Relaxed structures from a DFT study of Rh on Si's site at the Lomer edge dislocation in Si (Fd-3m)

They can include metastable forms and reference structures, such as a clean host or a free molecule. Learned potentials proposed many of the starting structures, and made any amorphous part.

The defect in the dipole's cell (RhSi559, charge +1), relaxed in r2SCAN:
560
Lattice="19.118 -19.3038 -1.9265 19.1181 19.3038 1.9234 0 0 15.3992" pbc="T T T"
Si 19.158 -17.244 -0.002
Si 21.188 -15.865 -0.003
Si 17.333 -15.844 -0.003
Si 15.881 -11.679 -0.002
Si 19.616 -11.74 -0.003
Si 23.461 -11.733 -0.003
Si 12.095 -11.585 -0.002
Si 25.444 -10.37 -0.003
Si 10.187 -10.284 -0.001
Si 14.023 -10.315 -0.002
Si 17.772 -10.318 -0.002
Si 21.543 -10.346 -0.003
Si 8.27 -6.463 -0.001
Si 12.112 -6.466 -0.002
Si 15.816 -6.317 -0.002
Si 19.528 -6.193 -0.003
Si 23.395 -6.166 -0.005
Si 27.352 -6.04 -0.004
Si 31.277 -6.041 -0.004
Si 10.192 -5.231 -0.001
Si 6.488 -5.013 -0.001
Si 13.896 -5.019 -0.002
Si 17.572 -4.821 -0.002
Si 21.395 -4.806 -0.003
Si 25.292 -4.743 -0.004
Si 33.337 -4.744 -0.004
Si 29.315 -4.579 -0.005
Si 9.004 -1.237 -0.001
Si 11.387 -1.239 -0.001
Si 5.406 -0.759 0
Si 14.985 -0.761 -0.001
Si 1.533 -0.704 0
Si 18.863 -0.706 0.002
Si 22.744 -0.658 0.008
Si 35.899 -0.667 -0.003
Si 31.974 -0.567 -0.008
Si 26.692 -0.52 0.026
Si 18.838 -18.591 1.923
Si 17.554 -14.488 1.92
Si 21.379 -14.495 1.921
Si 19.512 -13.109 1.92
Si 23.385 -13.136 1.921
Si 15.803 -12.992 1.92
Si 10.189 -9.003 1.923
Si 14.031 -9.024 1.919
Si 17.775 -8.983 1.922
Si 21.546 -8.954 1.921
Si 25.446 -8.935 1.922
Si 29.312 -8.93 1.922
Si 8.259 -7.737 1.924
Si 12.121 -7.742 1.922
Si 15.879 -7.633 1.922
Si 19.622 -7.561 1.922
Si 23.467 -7.569 1.922
Si 27.375 -7.487 1.922
Si 10.193 -3.987 1.924
Si 6.583 -3.713 1.924
Si 13.805 -3.718 1.923
Si 17.388 -3.463 1.922
Si 21.219 -3.435 1.922
Si 25.168 -3.349 1.922
Si 33.465 -3.349 1.922
Si 29.323 -3.122 1.922
Si 8.506 -2.47 1.923
Si 11.883 -2.474 1.924
Si 4.984 -2.092 1.925
Si 15.404 -2.097 1.923
Si 19.201 -2.057 1.923
Si 23.067 -2.024 1.922
Si 35.566 -2.021 1.922
Si 27.071 -1.915 1.922
Si 31.569 -1.905 1.922
Si 7.933 1.899 1.923
Si 12.461 1.898 1.923
Si 3.919 2.026 1.924
Si 16.486 2.025 1.923
Si 20.391 2.063 1.923
Si 24.28 2.133 1.923
Rh 27.119 2.081 1.918
Si 34.439 2.103 1.921
Si 30.867 2.512 1.922
Si 10.195 3.113 1.923
Si 6.032 3.345 1.923
Si 14.363 3.343 1.924
Si 18.339 3.441 1.923
Si 22.211 3.494 1.923
Si 28.854 3.658 1.921
Si 32.828 3.731 1.921
Si 25.753 3.943 1.922
Si 8.253 7.483 1.923
Si 12.131 7.482 1.923
Si 16.039 7.57 1.924
Si 19.88 7.569 1.923
Si 23.604 7.65 1.922
Si 27.369 7.765 1.922
Si 10.192 8.924 1.923
Si 14.057 8.933 1.923
Si 17.953 8.96 1.924
Si 21.712 9.004 1.923
Si 25.45 9.031 1.922
Si 23.678 13.005 1.923
Si 16.112 13.135 1.923
Si 19.974 13.116 1.923
Si 18.109 14.501 1.923
Si 21.924 14.496 1.923
Si 19.189 -17.247 3.847
Si 21.207 -15.864 3.847
Si 17.379 -15.841 3.847
Si 15.877 -11.682 3.845
Si 19.614 -11.741 3.845
Si 23.46 -11.733 3.846
Si 12.073 -11.616 3.807
Si 25.443 -10.371 3.846
Si 14.005 -10.336 3.826
Si 17.769 -10.32 3.846
Si 21.542 -10.346 3.846
Si 8.271 -6.464 3.85
Si 12.112 -6.468 3.847
Si 15.817 -6.317 3.846
Si 19.528 -6.193 3.847
Si 23.395 -6.167 3.848
Si 27.352 -6.04 3.847
Si 31.277 -6.041 3.848
Si 10.193 -5.232 3.849
Si 6.489 -5.014 3.849
Si 13.896 -5.02 3.847
Si 17.572 -4.822 3.847
Si 21.395 -4.806 3.847
Si 25.292 -4.743 3.847
Si 33.337 -4.744 3.848
Si 29.315 -4.579 3.848
Si 9.004 -1.237 3.848
Si 11.387 -1.239 3.848
Si 5.406 -0.759 3.849
Si 14.985 -0.761 3.846
Si 1.533 -0.704 3.848
Si 18.861 -0.708 3.845
Si 22.743 -0.659 3.837
Si 35.898 -0.667 3.845
Si 26.691 -0.521 3.819
Si 7.542 0.549 3.848
Si 12.848 0.547 3.848
Si 3.596 0.672 3.849
Si 16.796 0.67 3.847
Si 20.679 0.711 3.848
Si 34.086 0.761 3.849
Si 28.188 1.262 3.826
Si 10.192 4.573 3.848
Si 6.161 4.742 3.848
Si 14.223 4.74 3.848
Si 18.121 4.807 3.847
Si 32.991 5.023 3.842
Si 29.202 5.111 3.751
Si 8.227 6.035 3.848
Si 12.157 6.034 3.848
Si 16.114 6.167 3.847
Si 19.979 6.201 3.846
Si 31.139 6.381 3.798
Si 17.955 10.349 3.849
Si 25.452 10.309 3.85
Si 14.058 10.367 3.848
Si 16.036 11.734 3.849
Si 23.608 11.695 3.849
Si 12.13 11.817 3.848
Si 19.873 11.751 3.849
Si 18.29 15.87 3.848
Si 22.115 15.85 3.848
Si 20.304 17.255 3.848
Si 10.197 -10.276 3.853
Si 31.972 -0.566 3.851
Si 24.564 0.772 3.854
Si 30.546 1.24 3.851
Si 21.939 4.824 3.854
Si 25.601 5.109 3.906
Si 23.65 6.356 3.857
Si 27.405 6.513 3.862
Si 21.719 10.334 3.85
Si 18.844 -18.589 5.773
Si 17.571 -14.484 5.772
Si 21.387 -14.494 5.772
Si 19.523 -13.105 5.772
Si 23.389 -13.134 5.772
Si 15.818 -12.991 5.773
Si 10.196 -9 5.778
Si 14.024 -9.038 5.756
Si 17.774 -8.985 5.771
Si 21.544 -8.955 5.771
Si 25.445 -8.935 5.772
Si 29.311 -8.93 5.772
Si 8.262 -7.739 5.774
Si 12.126 -7.739 5.774
Si 15.872 -7.643 5.764
Si 19.621 -7.562 5.771
Si 23.466 -7.57 5.772
Si 27.374 -7.487 5.772
Si 10.194 -3.987 5.773
Si 6.583 -3.713 5.773
Si 13.807 -3.717 5.771
Si 17.388 -3.464 5.772
Si 21.223 -3.429 5.768
Si 25.176 -3.329 5.759
Si 33.467 -3.348 5.774
Si 29.325 -3.116 5.773
Si 8.506 -2.471 5.773
Si 11.884 -2.473 5.773
Si 4.984 -2.091 5.774
Si 15.405 -2.095 5.771
Si 19.2 -2.054 5.771
Si 23.07 -2.011 5.767
Si 35.565 -2.018 5.772
Si 27.087 -1.883 5.773
Si 31.571 -1.905 5.778
Si 7.935 1.899 5.773
Si 12.451 1.896 5.773
Si 3.931 2.025 5.773
Si 16.455 2.021 5.772
Si 20.312 2.053 5.772
Si 24.107 2.102 5.775
Si 34.511 2.098 5.771
Si 27.615 2.472 5.765
Si 30.994 2.491 5.775
Si 10.192 3.112 5.773
Si 6.038 3.345 5.773
Si 14.346 3.342 5.773
Si 18.295 3.437 5.772
Si 22.119 3.461 5.775
Si 25.698 3.727 5.774
Si 32.92 3.727 5.77
Si 29.295 3.997 5.757
Si 8.253 7.482 5.773
Si 12.131 7.481 5.773
Si 16.039 7.569 5.773
Si 19.881 7.567 5.774
Si 23.605 7.65 5.789
Si 27.385 7.777 5.788
Si 10.192 8.924 5.773
Si 14.057 8.932 5.773
Si 17.955 8.958 5.773
Si 21.713 9.003 5.778
Si 25.454 9.026 5.775
Si 23.678 13.005 5.774
Si 16.112 13.135 5.774
Si 19.974 13.116 5.774
Si 18.109 14.501 5.774
Si 21.924 14.496 5.774
Si 19.193 -17.246 7.697
Si 21.209 -15.864 7.697
Si 17.384 -15.84 7.697
Si 15.886 -11.679 7.698
Si 19.621 -11.738 7.698
Si 23.463 -11.732 7.697
Si 12.111 -11.564 7.698
Si 25.445 -10.369 7.697
Si 10.191 -10.286 7.699
Si 14.036 -10.3 7.698
Si 17.776 -10.317 7.698
Si 21.546 -10.343 7.698
Si 8.274 -6.464 7.698
Si 12.118 -6.464 7.697
Si 15.81 -6.331 7.697
Si 19.529 -6.192 7.695
Si 23.398 -6.159 7.691
Si 27.352 -6.037 7.696
Si 31.277 -6.04 7.697
Si 10.195 -5.233 7.698
Si 6.491 -5.014 7.698
Si 13.9 -5.017 7.697
Si 17.567 -4.83 7.696
Si 21.396 -4.801 7.694
Si 25.297 -4.731 7.691
Si 33.337 -4.744 7.699
Si 29.314 -4.577 7.698
Si 9.003 -1.238 7.698
Si 11.385 -1.241 7.698
Si 5.408 -0.759 7.699
Si 14.978 -0.764 7.697
Si 1.536 -0.704 7.699
Si 18.848 -0.712 7.697
Si 22.725 -0.664 7.696
Si 35.9 -0.665 7.696
Si 26.665 -0.546 7.698
Si 31.962 -0.545 7.696
Si 7.543 0.549 7.698
Si 12.843 0.547 7.698
Si 3.599 0.673 7.699
Si 16.786 0.669 7.697
Si 20.658 0.71 7.698
Si 24.534 0.767 7.699
Si 34.093 0.768 7.697
Si 28.125 1.235 7.699
Si 30.503 1.243 7.695
Si 10.192 4.572 7.698
Si 6.164 4.743 7.698
Si 14.219 4.74 7.698
Si 18.113 4.808 7.698
Si 21.927 4.819 7.699
Si 25.605 5.033 7.699
Si 33.009 5.026 7.696
Si 29.297 5.235 7.694
Si 8.228 6.035 7.698
Si 12.155 6.034 7.698
Si 16.11 6.167 7.698
Si 19.975 6.198 7.698
Si 23.675 6.316 7.698
Si 27.387 6.481 7.698
Si 31.219 6.465 7.691
Si 17.956 10.348 7.699
Si 21.72 10.334 7.703
Si 25.454 10.307 7.7
Si 14.058 10.367 7.698
Si 16.036 11.733 7.699
Si 23.61 11.692 7.699
Si 12.131 11.816 7.699
Si 19.873 11.75 7.7
Si 18.289 15.873 7.698
Si 22.115 15.852 7.697
Si 20.304 17.257 7.697
Si 18.844 -18.59 9.622
Si 17.57 -14.485 9.623
Si 21.387 -14.494 9.622
Si 19.523 -13.106 9.622
Si 23.389 -13.134 9.622
Si 15.818 -12.991 9.623
Si 10.197 -9 9.619
Si 14.025 -9.036 9.64
Si 17.776 -8.982 9.624
Si 21.548 -8.949 9.622
Si 25.446 -8.933 9.622
Si 29.311 -8.929 9.622
Si 8.262 -7.739 9.623
Si 12.127 -7.738 9.622
Si 15.873 -7.64 9.631
Si 19.623 -7.557 9.623
Si 23.471 -7.56 9.622
Si 27.374 -7.485 9.622
Si 10.193 -3.987 9.623
Si 6.582 -3.713 9.623
Si 13.805 -3.719 9.623
Si 17.384 -3.467 9.62
Si 21.216 -3.434 9.621
Si 25.165 -3.34 9.621
Si 33.463 -3.343 9.621
Si 29.319 -3.115 9.621
Si 8.506 -2.471 9.623
Si 11.883 -2.474 9.623
Si 4.984 -2.092 9.624
Si 15.402 -2.096 9.623
Si 19.195 -2.058 9.621
Si 23.059 -2.019 9.622
Si 35.566 -2.018 9.621
Si 27.066 -1.902 9.621
Si 31.568 -1.895 9.621
Si 7.936 1.899 9.623
Si 12.448 1.896 9.623
Si 3.933 2.025 9.623
Si 16.451 2.022 9.623
Si 20.307 2.054 9.622
Si 24.103 2.102 9.622
Si 34.516 2.101 9.621
Si 27.616 2.483 9.621
Si 30.996 2.48 9.621
Si 10.192 3.112 9.623
Si 6.039 3.346 9.623
Si 14.344 3.343 9.623
Si 18.291 3.438 9.623
Si 22.115 3.461 9.623
Si 25.696 3.728 9.622
Si 32.918 3.724 9.621
Si 29.304 3.991 9.621
Si 8.254 7.483 9.623
Si 12.13 7.481 9.623
Si 16.038 7.569 9.623
Si 19.879 7.566 9.623
Si 23.61 7.631 9.622
Si 27.376 7.756 9.622
Si 10.192 8.924 9.624
Si 14.057 8.932 9.623
Si 17.954 8.957 9.623
Si 21.72 8.991 9.622
Si 25.453 9.018 9.622
Si 23.679 13.006 9.622
Si 16.112 13.135 9.624
Si 19.973 13.118 9.623
Si 18.108 14.503 9.623
Si 21.925 14.497 9.622
Si 19.19 -17.247 11.548
Si 21.207 -15.865 11.547
Si 17.379 -15.842 11.547
Si 19.615 -11.739 11.548
Si 23.46 -11.733 11.547
Si 25.443 -10.37 11.546
Si 10.197 -10.276 11.544
Si 17.769 -10.319 11.548
Si 21.542 -10.344 11.546
Si 8.271 -6.464 11.548
Si 12.113 -6.467 11.549
Si 19.53 -6.19 11.549
Si 27.353 -6.037 11.547
Si 31.277 -6.039 11.546
Si 10.193 -5.232 11.548
Si 6.489 -5.014 11.548
Si 13.897 -5.019 11.549
Si 17.574 -4.819 11.549
Si 21.397 -4.8 11.55
Si 33.338 -4.743 11.544
Si 29.315 -4.577 11.545
Si 9.003 -1.238 11.548
Si 11.385 -1.241 11.548
Si 5.408 -0.759 11.549
Si 14.978 -0.763 11.548
Si 1.536 -0.705 11.549
Si 18.848 -0.712 11.547
Si 22.725 -0.665 11.548
Si 35.9 -0.665 11.546
Si 26.665 -0.546 11.545
Si 31.962 -0.546 11.547
Si 7.543 0.549 11.548
Si 12.843 0.547 11.548
Si 3.599 0.673 11.549
Si 16.786 0.669 11.547
Si 20.658 0.709 11.546
Si 24.534 0.767 11.545
Si 34.093 0.767 11.544
Si 28.125 1.235 11.543
Si 30.503 1.243 11.547
Si 10.192 4.572 11.548
Si 6.164 4.742 11.548
Si 14.219 4.74 11.549
Si 18.113 4.808 11.548
Si 21.927 4.819 11.547
Si 25.605 5.032 11.545
Si 33.009 5.025 11.546
Si 29.297 5.235 11.549
Si 8.228 6.035 11.548
Si 12.155 6.034 11.548
Si 16.11 6.167 11.548
Si 19.975 6.198 11.548
Si 23.675 6.316 11.546
Si 27.387 6.481 11.546
Si 17.956 10.348 11.548
Si 21.72 10.334 11.542
Si 25.455 10.307 11.544
Si 14.058 10.367 11.548
Si 16.037 11.732 11.548
Si 23.61 11.693 11.546
Si 12.13 11.817 11.548
Si 19.873 11.75 11.546
Si 18.289 15.872 11.548
Si 22.115 15.852 11.547
Si 20.305 17.257 11.547
Si 15.878 -11.682 11.55
Si 12.073 -11.615 11.589
Si 14.005 -10.335 11.569
Si 15.818 -6.315 11.55
Si 23.4 -6.158 11.551
Si 25.298 -4.731 11.552
Si 31.219 6.465 11.552
Si 18.839 -18.591 13.472
Si 17.554 -14.488 13.474
Si 21.379 -14.495 13.472
Si 19.513 -13.108 13.473
Si 23.385 -13.135 13.472
Si 15.803 -12.992 13.475
Si 10.189 -9.003 13.474
Si 14.031 -9.024 13.476
Si 17.775 -8.983 13.472
Si 21.545 -8.954 13.471
Si 25.445 -8.935 13.471
Si 29.311 -8.93 13.471
Si 8.259 -7.737 13.473
Si 12.121 -7.741 13.474
Si 15.878 -7.633 13.473
Si 19.622 -7.561 13.472
Si 23.466 -7.569 13.471
Si 27.375 -7.487 13.471
Si 10.193 -3.986 13.473
Si 6.582 -3.713 13.473
Si 13.806 -3.717 13.474
Si 17.39 -3.46 13.474
Si 21.224 -3.427 13.476
Si 25.177 -3.328 13.484
Si 33.467 -3.348 13.469
Si 29.325 -3.116 13.47
Si 8.505 -2.47 13.473
Si 11.883 -2.473 13.474
Si 4.984 -2.092 13.474
Si 15.405 -2.095 13.473
Si 19.202 -2.052 13.475
Si 23.07 -2.01 13.477
Si 35.566 -2.018 13.47
Si 27.087 -1.882 13.471
Si 31.571 -1.905 13.465
Si 7.935 1.899 13.473
Si 12.451 1.896 13.473
Si 3.931 2.025 13.474
Si 16.455 2.021 13.473
Si 20.312 2.052 13.472
Si 24.107 2.102 13.47
Si 34.512 2.098 13.47
Si 27.615 2.472 13.476
Si 30.994 2.491 13.467
Si 10.192 3.111 13.474
Si 6.038 3.345 13.473
Si 14.347 3.342 13.474
Si 18.295 3.437 13.473
Si 22.119 3.461 13.471
Si 25.699 3.726 13.47
Si 32.92 3.727 13.472
Si 29.295 3.997 13.487
Si 8.253 7.483 13.473
Si 12.131 7.481 13.473
Si 16.039 7.569 13.474
Si 19.881 7.566 13.472
Si 23.606 7.65 13.455
Si 27.385 7.777 13.455
Si 10.192 8.924 13.473
Si 14.057 8.932 13.473
Si 17.955 8.957 13.473
Si 21.713 9.002 13.467
Si 25.454 9.026 13.47
Si 23.679 13.005 13.471
Si 16.112 13.136 13.472
Si 19.974 13.116 13.471
Si 18.109 14.502 13.472
Si 21.924 14.496 13.472
Si 25.601 5.109 15.338
Si 7.542 0.549 15.398
Si 12.848 0.547 15.398
Si 3.597 0.672 15.399
Si 16.797 0.669 15.398
Si 20.68 0.712 15.397
Si 24.565 0.773 15.391
Si 34.087 0.761 15.393
Si 30.549 1.24 15.391
Si 28.191 1.262 15.414
Si 10.192 4.573 15.398
Si 6.161 4.742 15.398
Si 14.223 4.74 15.399
Si 18.121 4.807 15.399
Si 21.938 4.824 15.391
Si 32.991 5.023 15.4
Si 8.227 6.035 15.398
Si 12.157 6.034 15.398
Si 16.114 6.167 15.399
Si 19.979 6.201 15.399
Si 23.65 6.356 15.387
Si 31.14 6.382 15.444
Si 27.405 6.513 15.381
Si 17.955 10.349 15.397
Si 21.72 10.334 15.394
Si 25.452 10.309 15.395
Si 14.058 10.367 15.398
Si 16.036 11.734 15.397
Si 23.608 11.695 15.396
Si 12.131 11.816 15.397
Si 19.873 11.751 15.396
Si 18.289 15.872 15.397
Si 22.115 15.851 15.397
Si 20.304 17.257 15.397
Si 29.202 5.111 15.491
